Relaxed structures from a DFT study of CHCHCHCHCHCH adsorbed on Cu(111)

They can include metastable forms and reference structures, such as a clean host or a free molecule. Learned potentials proposed many of the starting structures, and made any amorphous part.

A slab (C6Cu64H6), relaxed in rev-vdW-DF2 with the first 32 atoms held:
76
Lattice="10.2041 0 0 -5.102 8.837 0 0 0 22.5" pbc="T T F"
Cu 1.276 0.736 6
Cu 3.826 0.736 6
Cu 6.378 0.736 6
Cu 8.929 0.736 6
Cu 0 2.946 6
Cu 2.551 2.946 6
Cu 5.102 2.946 6
Cu 7.653 2.946 6
Cu -1.276 5.155 6
Cu 1.275 5.155 6
Cu 3.826 5.155 6
Cu 6.378 5.155 6
Cu -2.551 7.364 6
Cu 0 7.364 6
Cu 2.551 7.364 6
Cu 5.102 7.364 6
Cu 0 0 8.083
Cu 2.551 0 8.083
Cu 5.102 0 8.083
Cu 7.653 0 8.083
Cu -1.276 2.209 8.083
Cu 1.275 2.209 8.083
Cu 3.826 2.209 8.083
Cu 6.378 2.209 8.083
Cu -2.551 4.418 8.083
Cu 0 4.418 8.083
Cu 2.551 4.418 8.083
Cu 5.102 4.418 8.083
Cu -3.827 6.628 8.083
Cu -1.276 6.628 8.083
Cu 1.276 6.628 8.083
Cu 3.826 6.628 8.083
Cu 2.523 1.5 10.132
Cu 1.244 3.698 10.136
Cu 3.794 3.697 10.135
Cu 2.52 5.933 10.144
Cu -3.843 8.111 10.146
Cu -1.309 8.11 10.146
Cu 1.243 8.119 10.135
Cu 3.791 8.133 10.137
Cu -0.057 1.479 10.171
Cu 5.097 1.474 10.166
Cu 7.617 1.488 10.182
Cu -1.315 3.713 10.173
Cu 6.358 3.704 10.17
Cu -2.584 5.894 10.169
Cu -0.041 5.896 10.158
Cu 5.091 5.89 10.161
Cu 1.257 0.761 12.192
Cu 3.756 0.759 12.193
Cu -0.009 2.99 12.175
Cu 2.506 2.971 12.214
Cu 5.02 2.961 12.172
Cu 7.604 2.97 12.204
Cu 1.252 5.181 12.19
Cu 3.759 5.18 12.19
Cu -2.604 7.401 12.222
Cu -0.047 7.393 12.163
Cu 2.509 7.382 12.211
Cu 5.058 7.394 12.162
Cu 6.262 0.72 12.311
Cu 8.94 0.74 12.29
Cu -1.262 5.235 12.306
Cu 6.282 5.213 12.306
C 7.478 0.228 13.787
C -2.453 5.682 13.816
C 8.236 2.604 14.258
C 6.998 3.299 14.252
H -2.499 6.667 14.319
H 2.422 8.077 14.286
C 8.33 1.158 14.392
C 6.906 4.745 14.412
H 6.11 2.711 14.514
H -1.081 3.191 14.528
H 9.071 0.818 15.13
H 6.174 5.073 15.166

A slab (C6Cu64H6), relaxed in rev-vdW-DF2 with the first 32 atoms held:
76
Lattice="10.2041 0 0 -5.102 8.837 0 0 0 22.5" pbc="T T F"
Cu 1.276 0.736 6
Cu 3.826 0.736 6
Cu 6.378 0.736 6
Cu 8.929 0.736 6
Cu 0 2.946 6
Cu 2.551 2.946 6
Cu 5.102 2.946 6
Cu 7.653 2.946 6
Cu -1.276 5.155 6
Cu 1.275 5.155 6
Cu 3.826 5.155 6
Cu 6.378 5.155 6
Cu -2.551 7.364 6
Cu 0 7.364 6
Cu 2.551 7.364 6
Cu 5.102 7.364 6
Cu 0 0 8.083
Cu 2.551 0 8.083
Cu 5.102 0 8.083
Cu 7.653 0 8.083
Cu -1.276 2.209 8.083
Cu 1.275 2.209 8.083
Cu 3.826 2.209 8.083
Cu 6.378 2.209 8.083
Cu -2.551 4.418 8.083
Cu 0 4.418 8.083
Cu 2.551 4.418 8.083
Cu 5.102 4.418 8.083
Cu -3.827 6.628 8.083
Cu -1.276 6.628 8.083
Cu 1.276 6.628 8.083
Cu 3.826 6.628 8.083
Cu 2.521 1.487 10.141
Cu -2.555 5.907 10.143
Cu -0.017 5.915 10.125
Cu -3.865 8.118 10.132
Cu -1.298 8.115 10.13
Cu 1.259 8.105 10.126
Cu 3.8 8.114 10.133
Cu -0.037 1.523 10.184
Cu 5.071 1.504 10.163
Cu 7.625 1.506 10.164
Cu -1.314 3.711 10.195
Cu 1.234 3.698 10.155
Cu 3.807 3.708 10.158
Cu 6.345 3.691 10.163
Cu 2.542 5.88 10.206
Cu 5.063 5.903 10.159
Cu 6.387 5.231 12.138
Cu 3.762 0.731 12.195
Cu 6.333 0.706 12.173
Cu 8.879 0.731 12.194
Cu 1.225 0.758 12.209
Cu 2.488 2.938 12.173
Cu 5.001 2.897 12.249
Cu 1.228 5.189 12.211
Cu -1.281 5.299 12.246
Cu -2.602 7.437 12.184
Cu -0.028 7.436 12.182
Cu 2.523 7.378 12.204
Cu 5.064 7.405 12.199
Cu 7.561 2.923 12.253
Cu -0.055 2.954 12.334
Cu 3.83 5.195 12.396
C -0.33 4.509 13.782
C 4.205 3.972 13.901
C 6.747 3.846 14.108
H 6.903 4.946 14.076
H 0.592 4.867 14.283
C 7.881 3.05 14.424
C 5.381 3.396 14.384
H 3.314 3.589 14.429
C -0.951 3.499 14.521
H 7.666 2.08 14.889
H 5.311 2.572 15.111
H -0.385 3.014 15.331

A slab (C6Cu64H6), relaxed in rev-vdW-DF2 with the first 32 atoms held:
76
Lattice="10.2041 0 0 -5.102 8.837 0 0 0 22.5" pbc="T T F"
Cu 1.276 0.736 6
Cu 3.826 0.736 6
Cu 6.378 0.736 6
Cu 8.929 0.736 6
Cu 0 2.946 6
Cu 2.551 2.946 6
Cu 5.102 2.946 6
Cu 7.653 2.946 6
Cu -1.276 5.155 6
Cu 1.275 5.155 6
Cu 3.826 5.155 6
Cu 6.378 5.155 6
Cu -2.551 7.364 6
Cu 0 7.364 6
Cu 2.551 7.364 6
Cu 5.102 7.364 6
Cu 0 0 8.083
Cu 2.551 0 8.083
Cu 5.102 0 8.083
Cu 7.653 0 8.083
Cu -1.276 2.209 8.083
Cu 1.275 2.209 8.083
Cu 3.826 2.209 8.083
Cu 6.378 2.209 8.083
Cu -2.551 4.418 8.083
Cu 0 4.418 8.083
Cu 2.551 4.418 8.083
Cu 5.102 4.418 8.083
Cu -3.827 6.628 8.083
Cu -1.276 6.628 8.083
Cu 1.276 6.628 8.083
Cu 3.826 6.628 8.083
Cu -0.024 1.484 10.146
Cu 5.068 1.492 10.14
Cu 7.638 1.474 10.146
Cu 1.243 3.708 10.147
Cu 3.806 3.7 10.134
Cu 6.347 3.698 10.136
Cu 3.808 8.114 10.147
Cu 2.495 1.48 10.168
Cu -1.316 3.707 10.152
Cu -2.566 5.901 10.161
Cu -0.04 5.915 10.163
Cu 2.518 5.904 10.154
Cu 5.071 5.94 10.178
Cu -3.861 8.123 10.177
Cu -1.294 8.112 10.156
Cu 1.228 8.107 10.17
Cu -2.58 7.378 12.143
Cu 3.792 0.799 12.181
Cu 6.331 0.77 12.195
Cu 8.865 0.777 12.216
Cu -0.042 2.968 12.164
Cu 2.523 3 12.191
Cu 5.061 2.969 12.216
Cu 7.594 2.954 12.195
Cu 6.335 5.141 12.18
Cu 1.251 5.176 12.221
Cu 3.792 5.172 12.204
Cu 2.516 7.376 12.167
Cu 1.223 0.838 12.299
Cu -1.293 5.094 12.319
Cu 0 7.401 12.3
Cu 5.059 7.353 12.35
C -0.3 5.916 13.825
C 5.144 8.683 13.799
H -2.936 6.724 14.136
H 9.281 0.236 14.193
H 0.617 5.541 14.318
C -2.179 7.516 14.283
C -0.814 7.056 14.448
C 1.104 0.397 14.543
C -2.641 8.786 14.626
H 3.181 0.656 15.058
H 0.878 1.261 15.182
H -0.212 7.589 15.2
